Relaxed structures from a DFT study of the Ru vacancy on Ru/Si-terminated CsCl-type RuSi(211)

They can include metastable forms and reference structures, such as a clean host or a free molecule. Learned potentials proposed many of the starting structures, and made any amorphous part.

A slab (Ru47Si48), relaxed in r2SCAN with the first 36 atoms held:
95
Lattice="12.362 0 0 0 10.0935 0 0 0 23" pbc="T T F"
Si 2.06 0.841 6.5
Si 6.181 0.841 6.5
Si 10.302 0.841 6.5
Ru 2.06 3.365 6.5
Ru 6.181 3.365 6.5
Ru 10.302 3.365 6.5
Si 2.06 5.888 6.5
Si 6.181 5.888 6.5
Si 10.302 5.888 6.5
Ru 2.06 8.411 6.5
Ru 6.181 8.411 6.5
Ru 10.302 8.411 6.5
Ru 0 0 7.689
Ru 4.121 0 7.689
Ru 8.241 0 7.689
Si 0 2.523 7.689
Si 4.121 2.523 7.689
Si 8.241 2.523 7.689
Ru 0 5.047 7.689
Ru 4.121 5.047 7.689
Ru 8.241 5.047 7.689
Si 0 7.57 7.689
Si 4.121 7.57 7.689
Si 8.241 7.57 7.689
Ru 2.06 1.682 8.879
Ru 6.181 1.682 8.879
Ru 10.302 1.682 8.879
Si 2.06 4.206 8.879
Si 6.181 4.206 8.879
Si 10.302 4.206 8.879
Ru 2.06 6.729 8.879
Ru 6.181 6.729 8.879
Ru 10.302 6.729 8.879
Si 2.06 9.252 8.879
Si 6.181 9.252 8.879
Si 10.302 9.252 8.879
Si 0 0.805 10.009
Si 4.113 0.817 9.992
Si 8.249 0.817 9.992
Ru 4.127 3.354 10.035
Ru 8.235 3.354 10.035
Si 0 5.857 9.987
Si 4.12 5.865 9.995
Si 8.242 5.865 9.995
Ru 0 8.401 10.033
Ru 4.117 8.392 10.037
Ru 8.245 8.392 10.038
Ru 0 3.307 10.09
Ru 2.059 5.003 11.232
Ru 6.181 5.035 11.224
Ru 10.303 5.003 11.232
Ru 2.058 10.069 11.218
Ru 6.181 10.059 11.212
Ru 10.304 10.07 11.218
Si 2.057 2.484 11.299
Si 6.181 2.494 11.267
Si 10.305 2.484 11.298
Si 2.048 7.539 11.27
Si 6.181 7.537 11.29
Si 10.314 7.54 11.27
Ru 4.127 1.656 12.338
Ru 8.235 1.656 12.338
Ru 0 6.7 12.325
Si 0 4.217 12.428
Si 4.117 4.198 12.407
Si 8.245 4.198 12.407
Ru 4.102 6.709 12.353
Ru 8.26 6.708 12.353
Si 4.134 9.247 12.401
Si 8.228 9.247 12.401
Ru 0 1.554 12.483
Si 0 9.234 12.536
Ru 2.071 3.235 13.602
Ru 10.292 3.235 13.602
Ru 6.181 3.289 13.553
Ru 2.03 8.337 13.562
Ru 6.181 8.322 13.581
Ru 10.331 8.338 13.562
Si 2.084 0.737 13.659
Si 10.278 0.737 13.659
Si 6.18 0.832 13.806
Si 2.084 5.831 13.768
Si 10.28 5.832 13.77
Si 6.181 5.872 13.77
Ru 4.144 4.996 14.626
Ru 8.218 4.996 14.626
Ru 0.001 5.073 14.625
Si 12.361 7.552 14.628
Ru 4.124 10.053 14.614
Ru 8.237 10.053 14.614
Si 4.161 2.448 14.695
Si 8.201 2.449 14.695
Si 0 2.686 14.665
Si 4.106 7.516 14.712
Si 8.256 7.516 14.712

A slab (Ru47Si48), relaxed in r2SCAN with the first 36 atoms held:
95
Lattice="12.362 0 0 0 10.0935 0 0 0 23" pbc="T T F"
Si 2.06 0.841 6.5
Si 6.181 0.841 6.5
Si 10.302 0.841 6.5
Ru 2.06 3.365 6.5
Ru 6.181 3.365 6.5
Ru 10.302 3.365 6.5
Si 2.06 5.888 6.5
Si 6.181 5.888 6.5
Si 10.302 5.888 6.5
Ru 2.06 8.411 6.5
Ru 6.181 8.411 6.5
Ru 10.302 8.411 6.5
Ru 0 0 7.689
Ru 4.121 0 7.689
Ru 8.241 0 7.689
Si 0 2.523 7.689
Si 4.121 2.523 7.689
Si 8.241 2.523 7.689
Ru 0 5.047 7.689
Ru 4.121 5.047 7.689
Ru 8.241 5.047 7.689
Si 0 7.57 7.689
Si 4.121 7.57 7.689
Si 8.241 7.57 7.689
Ru 2.06 1.682 8.879
Ru 6.181 1.682 8.879
Ru 10.302 1.682 8.879
Si 2.06 4.206 8.879
Si 6.181 4.206 8.879
Si 10.302 4.206 8.879
Ru 2.06 6.729 8.879
Ru 6.181 6.729 8.879
Ru 10.302 6.729 8.879
Si 2.06 9.252 8.879
Si 6.181 9.252 8.879
Si 10.302 9.252 8.879
Si 0.004 0.819 9.995
Si 4.117 0.819 9.995
Si 8.241 0.815 9.999
Ru 0 3.346 10.041
Ru 4.121 3.346 10.041
Ru 8.241 3.335 10.035
Si 4.131 5.861 9.989
Si 8.241 5.853 10.003
Si 12.352 5.861 9.989
Ru 0 8.385 10.048
Ru 4.121 8.386 10.048
Ru 8.241 8.399 10.039
Ru 2.06 5.015 11.215
Ru 6.182 5.013 11.218
Ru 10.301 5.013 11.218
Ru 2.06 10.063 11.215
Ru 6.164 10.063 11.227
Ru 10.319 10.063 11.227
Si 2.061 2.541 11.334
Si 6.178 2.485 11.278
Si 10.305 2.485 11.278
Si 2.06 7.541 11.274
Si 6.178 7.527 11.294
Si 10.304 7.527 11.294
Ru 8.241 1.631 12.348
Ru 8.241 6.717 12.345
Ru 0.06 1.685 12.368
Ru 4.061 1.685 12.368
Si 8.241 4.202 12.384
Ru -0.001 6.664 12.355
Ru 4.122 6.664 12.355
Si 0.001 9.216 12.413
Si 4.12 9.216 12.413
Si 8.242 9.237 12.424
Si 0.117 4.145 12.457
Si 4.004 4.145 12.457
Si 2.061 0.696 13.639
Ru 6.185 3.266 13.553
Ru 10.298 3.266 13.553
Ru 2.061 8.271 13.562
Ru 6.163 8.31 13.591
Ru 10.32 8.309 13.591
Si 2.061 5.72 13.684
Si 6.189 0.803 13.835
Si 10.294 0.803 13.833
Si 6.153 5.823 13.755
Si 10.33 5.823 13.755
Ru 0.016 4.938 14.638
Ru 4.105 4.939 14.638
Ru 8.241 5.002 14.602
Ru 8.242 10.032 14.648
Ru 0.029 10.07 14.619
Ru 4.092 10.07 14.618
Si 4.238 2.44 14.72
Si 12.245 2.44 14.72
Si 8.241 2.461 14.681
Si 0.025 7.5 14.683
Si 4.096 7.5 14.682
Si 8.242 7.491 14.683

A slab (Ru47Si48), relaxed in r2SCAN with the first 36 atoms held:
95
Lattice="12.362 0 0 0 10.0935 0 0 0 23" pbc="T T F"
Si 2.06 0.841 6.5
Si 6.181 0.841 6.5
Si 10.302 0.841 6.5
Ru 2.06 3.365 6.5
Ru 6.181 3.365 6.5
Ru 10.302 3.365 6.5
Si 2.06 5.888 6.5
Si 6.181 5.888 6.5
Si 10.302 5.888 6.5
Ru 2.06 8.411 6.5
Ru 6.181 8.411 6.5
Ru 10.302 8.411 6.5
Ru 0 0 7.689
Ru 4.121 0 7.689
Ru 8.241 0 7.689
Si 0 2.523 7.689
Si 4.121 2.523 7.689
Si 8.241 2.523 7.689
Ru 0 5.047 7.689
Ru 4.121 5.047 7.689
Ru 8.241 5.047 7.689
Si 0 7.57 7.689
Si 4.121 7.57 7.689
Si 8.241 7.57 7.689
Ru 2.06 1.682 8.879
Ru 6.181 1.682 8.879
Ru 10.302 1.682 8.879
Si 2.06 4.206 8.879
Si 6.181 4.206 8.879
Si 10.302 4.206 8.879
Ru 2.06 6.729 8.879
Ru 6.181 6.729 8.879
Ru 10.302 6.729 8.879
Si 2.06 9.252 8.879
Si 6.181 9.252 8.879
Si 10.302 9.252 8.879
Si 0.009 0.804 9.989
Si 4.109 0.813 9.999
Si 8.251 0.809 9.998
Ru 4.133 3.348 10.035
Ru 8.236 3.34 10.033
Ru 12.36 3.338 10.031
Si 4.133 5.859 9.997
Si 8.242 5.855 10.005
Si 12.353 5.852 9.986
Ru 0.008 8.397 10.03
Ru 8.236 8.386 10.034
Ru 4.116 8.381 10.063
Ru 2.056 4.984 11.227
Ru 6.189 5.027 11.224
Ru 10.296 5.014 11.209
Ru 2.058 10.083 11.246
Ru 6.178 10.052 11.226
Ru 10.302 10.054 11.199
Si 2.064 2.503 11.317
Si 6.191 2.493 11.271
Si 10.285 2.499 11.273
Si 2.051 7.546 11.259
Si 6.175 7.536 11.305
Si 10.316 7.547 11.267
Ru 8.24 1.644 12.344
Ru 12.313 1.629 12.328
Ru 12.356 6.679 12.315
Ru 4.097 1.675 12.354
Si 4.004 4.123 12.432
Si 8.299 4.178 12.421
Ru 4.115 6.657 12.39
Ru 8.258 6.724 12.354
Si 4.119 9.226 12.421
Si 8.241 9.246 12.414
Si 0.112 4.115 12.47
Si 0.009 9.241 12.49
Ru 6.194 3.285 13.543
Ru 2.022 8.327 13.538
Ru 10.351 3.258 13.564
Ru 6.161 8.306 13.611
Ru 10.371 8.354 13.553
Si 6.197 5.826 13.694
Si 2.055 5.868 13.687
Si 10.284 5.853 13.716
Si 10.383 0.802 13.802
Si 2.059 0.888 13.754
Si 6.219 0.805 13.877
Ru 4.072 4.869 14.645
Ru 0.017 4.991 14.604
Ru 8.248 5.031 14.623
Si 0.026 7.431 14.642
Ru 8.295 10.045 14.623
Ru 4.097 10.074 14.623
Si 4.295 2.404 14.717
Si 8.269 2.472 14.669
Si 4.032 7.505 14.722
Si 8.299 7.525 14.692
Ru 0.44 2.311 14.751
Si 2.024 3.862 15.291

A slab (Ru47Si48), relaxed in r2SCAN with the first 36 atoms held:
95
Lattice="12.362 0 0 0 10.0935 0 0 0 23" pbc="T T F"
Si 2.06 0.841 6.5
Si 6.181 0.841 6.5
Si 10.302 0.841 6.5
Ru 2.06 3.365 6.5
Ru 6.181 3.365 6.5
Ru 10.302 3.365 6.5
Si 2.06 5.888 6.5
Si 6.181 5.888 6.5
Si 10.302 5.888 6.5
Ru 2.06 8.411 6.5
Ru 6.181 8.411 6.5
Ru 10.302 8.411 6.5
Ru 0 0 7.689
Ru 4.121 0 7.689
Ru 8.241 0 7.689
Si 0 2.523 7.689
Si 4.121 2.523 7.689
Si 8.241 2.523 7.689
Ru 0 5.047 7.689
Ru 4.121 5.047 7.689
Ru 8.241 5.047 7.689
Si 0 7.57 7.689
Si 4.121 7.57 7.689
Si 8.241 7.57 7.689
Ru 2.06 1.682 8.879
Ru 6.181 1.682 8.879
Ru 10.302 1.682 8.879
Si 2.06 4.206 8.879
Si 6.181 4.206 8.879
Si 10.302 4.206 8.879
Ru 2.06 6.729 8.879
Ru 6.181 6.729 8.879
Ru 10.302 6.729 8.879
Si 2.06 9.252 8.879
Si 6.181 9.252 8.879
Si 10.302 9.252 8.879
Si 0.016 0.83 9.954
Si 4.106 0.837 9.977
Si 8.236 0.816 9.991
Ru 12.346 3.348 10.037
Ru 4.159 3.373 10.044
Ru 8.239 3.363 10.046
Si 12.36 5.849 9.983
Si 4.13 5.868 9.992
Si 8.25 5.87 10.007
Ru 8.225 8.374 10.033
Ru 12.352 8.388 10.018
Ru 4.132 8.4 10.051
Ru 2.064 4.972 11.238
Ru 10.237 10.039 11.216
Ru 2.06 10.088 11.206
Ru 6.202 10.074 11.225
Si 6.17 2.524 11.283
Si 10.285 2.523 11.27
Ru 10.318 5.025 11.257
Ru 6.222 5.064 11.28
Si 6.198 7.547 11.289
Si 2.077 7.567 11.276
Si 10.333 7.563 11.301
Si 2.025 2.513 11.59
Ru 12.268 1.544 12.287
Ru 4.144 1.631 12.323
Ru 0.035 6.715 12.349
Si 0.038 9.199 12.267
Ru 8.229 1.692 12.359
Si 0.063 4.198 12.399
Si 8.256 4.193 12.448
Ru 4.087 6.702 12.357
Ru 8.355 6.759 12.404
Si 4.111 9.243 12.426
Si 8.238 9.237 12.419
Si 4.045 4.177 12.452
Ru 10.383 3.222 13.607
Ru 6.127 3.27 13.598
Ru 6.199 8.265 13.574
Ru 2.032 8.435 13.581
Si 6.226 0.788 13.713
Si 10.21 0.822 13.671
Si 2.098 5.82 13.686
Ru 10.514 8.452 13.667
Si 6.192 5.817 13.787
Si 10.306 5.834 13.761
Ru 2.017 1.171 13.952
Si 0.288 2.648 14.505
Si 3.923 2.487 14.631
Ru 0.014 5.006 14.613
Ru 4.128 5.013 14.649
Ru 8.258 5.011 14.642
Si 0.18 9.894 14.603
Ru 4.245 10.041 14.624
Ru 8.233 10.057 14.629
Si 8.261 2.495 14.695
Si 0.142 7.38 14.702
Si 8.293 7.539 14.715
Si 4.089 7.557 14.685

A slab (Ru47Si48), relaxed in r2SCAN with the first 36 atoms held:
95
Lattice="12.362 0 0 0 10.0935 0 0 0 23" pbc="T T F"
Si 2.06 0.841 6.5
Si 6.181 0.841 6.5
Si 10.302 0.841 6.5
Ru 2.06 3.365 6.5
Ru 6.181 3.365 6.5
Ru 10.302 3.365 6.5
Si 2.06 5.888 6.5
Si 6.181 5.888 6.5
Si 10.302 5.888 6.5
Ru 2.06 8.411 6.5
Ru 6.181 8.411 6.5
Ru 10.302 8.411 6.5
Ru 0 0 7.689
Ru 4.121 0 7.689
Ru 8.241 0 7.689
Si 0 2.523 7.689
Si 4.121 2.523 7.689
Si 8.241 2.523 7.689
Ru 0 5.047 7.689
Ru 4.121 5.047 7.689
Ru 8.241 5.047 7.689
Si 0 7.57 7.689
Si 4.121 7.57 7.689
Si 8.241 7.57 7.689
Ru 2.06 1.682 8.879
Ru 6.181 1.682 8.879
Ru 10.302 1.682 8.879
Si 2.06 4.206 8.879
Si 6.181 4.206 8.879
Si 10.302 4.206 8.879
Ru 2.06 6.729 8.879
Ru 6.181 6.729 8.879
Ru 10.302 6.729 8.879
Si 2.06 9.252 8.879
Si 6.181 9.252 8.879
Si 10.302 9.252 8.879
Si 4.093 0.847 9.981
Si 8.235 0.82 9.992
Si 0.026 0.856 10.003
Ru 4.173 3.382 10.036
Ru 8.234 3.364 10.039
Ru 12.337 3.355 10.037
Si 12.357 5.843 9.989
Si 4.123 5.867 9.996
Si 8.255 5.874 10.006
Ru 8.233 8.379 10.018
Ru 12.344 8.397 10.02
Ru 4.127 8.391 10.055
Ru 2.062 0.001 11.202
Ru 10.309 5.044 11.224
Ru 10.223 10.046 11.226
Ru 6.209 10.05 11.217
Si 6.172 2.536 11.273
Si 10.284 2.529 11.261
Ru 2.058 4.957 11.252
Ru 6.223 5.071 11.272
Si 2.07 7.578 11.271
Si 6.205 7.559 11.293
Si 10.322 7.559 11.29
Si 2.018 2.538 11.842
Ru 4.195 1.615 12.316
Ru 12.246 1.558 12.336
Ru 0.03 6.699 12.338
Si 0.034 9.197 12.275
Ru 8.192 1.696 12.352
Si 4.086 4.189 12.413
Si 8.277 4.211 12.444
Ru 4.102 6.706 12.381
Ru 8.333 6.769 12.386
Si 8.231 9.25 12.425
Si 4.099 9.251 12.417
Si 0.035 4.125 12.485
Ru 10.269 3.333 13.542
Si 10.253 0.854 13.648
Ru 6.117 3.31 13.605
Si 2.062 5.935 13.624
Ru 6.203 8.274 13.595
Ru 2.014 8.422 13.584
Ru 10.475 8.415 13.64
Si 6.243 0.79 13.745
Si 6.136 5.814 13.756
Si 10.281 5.854 13.767
Ru 2.102 1.376 14.028
Si 0.189 0.012 14.526
Ru 8.216 5.061 14.647
Ru 4.243 10.028 14.621
Ru 8.279 10.092 14.633
Si 4.157 2.421 14.723
Si 8.24 2.524 14.69
Ru 3.961 4.948 14.652
Ru 0.088 5.06 14.661
Si 0.085 7.452 14.672
Si 4.075 7.558 14.715
Si 8.311 7.56 14.706
Si 1.884 3.508 14.831

A slab (Ru47Si48), relaxed in r2SCAN with the first 36 atoms held:
95
Lattice="12.362 0 0 0 10.0935 0 0 0 23" pbc="T T F"
Si 2.06 0.841 6.5
Si 6.181 0.841 6.5
Si 10.302 0.841 6.5
Ru 2.06 3.365 6.5
Ru 6.181 3.365 6.5
Ru 10.302 3.365 6.5
Si 2.06 5.888 6.5
Si 6.181 5.888 6.5
Si 10.302 5.888 6.5
Ru 2.06 8.411 6.5
Ru 6.181 8.411 6.5
Ru 10.302 8.411 6.5
Ru 0 0 7.689
Ru 4.121 0 7.689
Ru 8.241 0 7.689
Si 0 2.523 7.689
Si 4.121 2.523 7.689
Si 8.241 2.523 7.689
Ru 0 5.047 7.689
Ru 4.121 5.047 7.689
Ru 8.241 5.047 7.689
Si 0 7.57 7.689
Si 4.121 7.57 7.689
Si 8.241 7.57 7.689
Ru 2.06 1.682 8.879
Ru 6.181 1.682 8.879
Ru 10.302 1.682 8.879
Si 2.06 4.206 8.879
Si 6.181 4.206 8.879
Si 10.302 4.206 8.879
Ru 2.06 6.729 8.879
Ru 6.181 6.729 8.879
Ru 10.302 6.729 8.879
Si 2.06 9.252 8.879
Si 6.181 9.252 8.879
Si 10.302 9.252 8.879
Si 4.119 0.811 9.992
Si 8.245 0.814 9.997
Si 12.36 0.821 10.042
Ru 8.238 3.347 10.039
Ru 4.129 3.358 10.03
Si 4.128 5.862 10.004
Si 8.242 5.862 10.006
Si 12.358 5.858 9.995
Ru 4.115 8.381 10.039
Ru 8.246 8.389 10.039
Ru 12.358 8.407 10.034
Ru 0.002 3.347 10.052
Si 2.068 2.47 11.245
Ru 2.071 5.003 11.241
Ru 6.19 5.036 11.223
Ru 10.298 5.026 11.211
Ru 6.175 10.049 11.199
Ru 2.069 10.064 11.212
Ru 10.286 10.062 11.226
Si 6.179 2.502 11.276
Si 10.284 2.491 11.283
Si 2.055 7.54 11.254
Si 10.319 7.539 11.272
Si 6.187 7.551 11.295
Ru 8.206 1.648 12.343
Ru 4.125 1.661 12.327
Ru 0.011 6.682 12.322
Ru 0 1.599 12.383
Si 4.07 4.167 12.435
Si 8.283 4.181 12.433
Ru 4.13 6.704 12.374
Ru 8.251 6.723 12.37
Si 4.137 9.263 12.401
Si 8.236 9.25 12.428
Si 0.017 4.129 12.502
Si 12.36 9.266 12.54
Ru 10.278 3.296 13.536
Ru 2.034 8.355 13.532
Si 10.356 0.77 13.644
Ru 2.091 3.257 13.594
Ru 6.163 3.321 13.56
Ru 10.37 8.318 13.569
Ru 6.178 8.361 13.602
Si 2.032 0.783 13.651
Si 10.259 5.834 13.726
Si 2.081 5.921 13.681
Si 6.216 5.9 13.758
Si 6.215 0.857 13.893
Si 0.065 7.472 14.643
Ru 4.103 10.087 14.61
Ru 8.309 10.091 14.631
Si 4.188 2.444 14.684
Si 8.213 2.493 14.688
Ru 4.109 5.012 14.673
Ru 8.231 5.03 14.651
Ru 0.052 5.077 14.666
Si 4.059 7.531 14.731
Si 8.263 7.559 14.71
Si 2.052 4.488 15.732

A slab (Ru47Si48), relaxed in r2SCAN with the first 36 atoms held:
95
Lattice="12.362 0 0 0 10.0935 0 0 0 23" pbc="T T F"
Si 2.06 0.841 6.5
Si 6.181 0.841 6.5
Si 10.302 0.841 6.5
Ru 2.06 3.365 6.5
Ru 6.181 3.365 6.5
Ru 10.302 3.365 6.5
Si 2.06 5.888 6.5
Si 6.181 5.888 6.5
Si 10.302 5.888 6.5
Ru 2.06 8.411 6.5
Ru 6.181 8.411 6.5
Ru 10.302 8.411 6.5
Ru 0 0 7.689
Ru 4.121 0 7.689
Ru 8.241 0 7.689
Si 0 2.523 7.689
Si 4.121 2.523 7.689
Si 8.241 2.523 7.689
Ru 0 5.047 7.689
Ru 4.121 5.047 7.689
Ru 8.241 5.047 7.689
Si 0 7.57 7.689
Si 4.121 7.57 7.689
Si 8.241 7.57 7.689
Ru 2.06 1.682 8.879
Ru 6.181 1.682 8.879
Ru 10.302 1.682 8.879
Si 2.06 4.206 8.879
Si 6.181 4.206 8.879
Si 10.302 4.206 8.879
Ru 2.06 6.729 8.879
Ru 6.181 6.729 8.879
Ru 10.302 6.729 8.879
Si 2.06 9.252 8.879
Si 6.181 9.252 8.879
Si 10.302 9.252 8.879
Si 0.009 0.807 9.975
Si 4.107 0.819 9.982
Si 8.243 0.812 9.993
Ru 12.356 3.346 10.032
Ru 4.137 3.351 10.04
Ru 8.238 3.361 10.049
Si 4.13 5.862 9.991
Si 8.243 5.861 10.005
Si 12.36 5.861 9.983
Ru 4.13 8.393 10.04
Ru 8.234 8.372 10.032
Ru 12.352 8.408 10.037
Ru 2.072 4.986 11.223
Si 2.059 7.567 11.233
Ru 2.068 10.065 11.236
Ru 6.201 10.063 11.207
Ru 10.252 10.06 11.201
Si 6.16 2.502 11.287
Si 10.286 2.51 11.275
Ru 6.177 5.03 11.268
Ru 10.331 5.013 11.252
Si 6.191 7.529 11.28
Si 10.332 7.551 11.276
Si 2.066 2.513 11.406
Ru 4.132 1.61 12.329
Ru 12.313 1.599 12.292
Ru 0.06 6.721 12.329
Ru 8.223 1.683 12.36
Si 0.075 4.222 12.408
Si 4.029 4.166 12.442
Si 8.235 4.176 12.436
Ru 4.076 6.711 12.357
Ru 8.302 6.699 12.361
Si 4.119 9.23 12.408
Si 8.249 9.228 12.399
Si 0.053 9.288 12.558
Si 10.282 0.738 13.633
Ru 6.097 3.247 13.609
Ru 10.364 3.203 13.61
Ru 6.221 8.277 13.553
Ru 10.399 8.342 13.569
Ru 2.066 8.401 13.613
Si 6.252 0.783 13.706
Si 2.062 5.835 13.677
Si 10.271 5.79 13.721
Si 6.184 5.813 13.79
Ru 1.955 1.163 13.952
Si 0.267 2.695 14.49
Si 3.851 2.512 14.581
Ru 4.094 5.009 14.64
Ru 8.239 4.979 14.634
Ru 12.346 5.059 14.617
Si 0.049 7.527 14.633
Ru 4.234 9.963 14.639
Ru 8.266 10.046 14.616
Si 8.249 2.469 14.69
Si 4.202 7.508 14.704
Si 8.269 7.51 14.697
Si 2.089 9.75 15.659

A slab (Ru47Si48), relaxed in r2SCAN with the first 36 atoms held:
95
Lattice="12.362 0 0 0 10.0935 0 0 0 23" pbc="T T F"
Si 2.06 0.841 6.5
Si 6.181 0.841 6.5
Si 10.302 0.841 6.5
Ru 2.06 3.365 6.5
Ru 6.181 3.365 6.5
Ru 10.302 3.365 6.5
Si 2.06 5.888 6.5
Si 6.181 5.888 6.5
Si 10.302 5.888 6.5
Ru 2.06 8.411 6.5
Ru 6.181 8.411 6.5
Ru 10.302 8.411 6.5
Ru 0 0 7.689
Ru 4.121 0 7.689
Ru 8.241 0 7.689
Si 0 2.523 7.689
Si 4.121 2.523 7.689
Si 8.241 2.523 7.689
Ru 0 5.047 7.689
Ru 4.121 5.047 7.689
Ru 8.241 5.047 7.689
Si 0 7.57 7.689
Si 4.121 7.57 7.689
Si 8.241 7.57 7.689
Ru 2.06 1.682 8.879
Ru 6.181 1.682 8.879
Ru 10.302 1.682 8.879
Si 2.06 4.206 8.879
Si 6.181 4.206 8.879
Si 10.302 4.206 8.879
Ru 2.06 6.729 8.879
Ru 6.181 6.729 8.879
Ru 10.302 6.729 8.879
Si 2.06 9.252 8.879
Si 6.181 9.252 8.879
Si 10.302 9.252 8.879
Si 4.114 0.825 9.986
Si 8.259 0.822 9.993
Si 12.36 0.816 10.009
Ru 8.228 3.339 10.02
Ru 12.356 3.333 10.017
Ru 4.12 3.388 10.021
Si 12.343 5.825 10.035
Si 4.126 5.871 10.006
Si 8.247 5.861 10.012
Ru 0.012 8.406 10.025
Ru 4.128 8.405 10.043
Ru 8.237 8.387 10.025
Ru 6.202 5.022 11.237
Ru 10.226 5.056 11.183
Si 2.055 7.527 11.235
Ru 10.288 10.044 11.207
Ru 2.078 10.087 11.227
Ru 6.214 10.067 11.226
Si 2.075 2.482 11.252
Si 6.215 2.522 11.284
Si 10.331 2.55 11.266
Ru 2.027 4.96 11.316
Si 6.178 7.553 11.296
Si 10.31 7.555 11.271
Ru 4.161 1.713 12.298
Ru 8.284 1.682 12.339
Ru 4.127 6.697 12.347
Ru 12.335 6.733 12.333
Ru 12.33 1.558 12.358
Si 4.062 4.171 12.445
Ru 8.23 6.761 12.377
Si 4.14 9.274 12.41
Si 8.238 9.261 12.43
Si 8.278 4.171 12.465
Si 12.356 9.205 12.511
Si 0.626 3.789 12.975
Ru 10.439 3.332 13.52
Ru 2.062 8.326 13.504
Si 1.996 0.675 13.608
Ru 6.19 3.293 13.579
Si 10.331 5.82 13.619
Ru 6.137 8.35 13.615
Ru 10.338 8.358 13.588
Si 6.191 0.797 13.699
Si 10.342 0.788 13.685
Si 2.095 5.909 13.684
Si 6.292 5.857 13.721
Si 3.523 2.593 14.519
Ru 8.262 0.03 14.624
Ru 4.077 0.074 14.6
Ru 4.172 5.024 14.649
Ru 8.326 5.065 14.647
Si 0.068 7.55 14.631
Si 8.396 2.543 14.654
Ru 0.048 5.142 14.742
Si 4.05 7.587 14.718
Si 8.249 7.584 14.704
Ru 1.146 2.438 14.871
Si 2.124 4.388 15.656
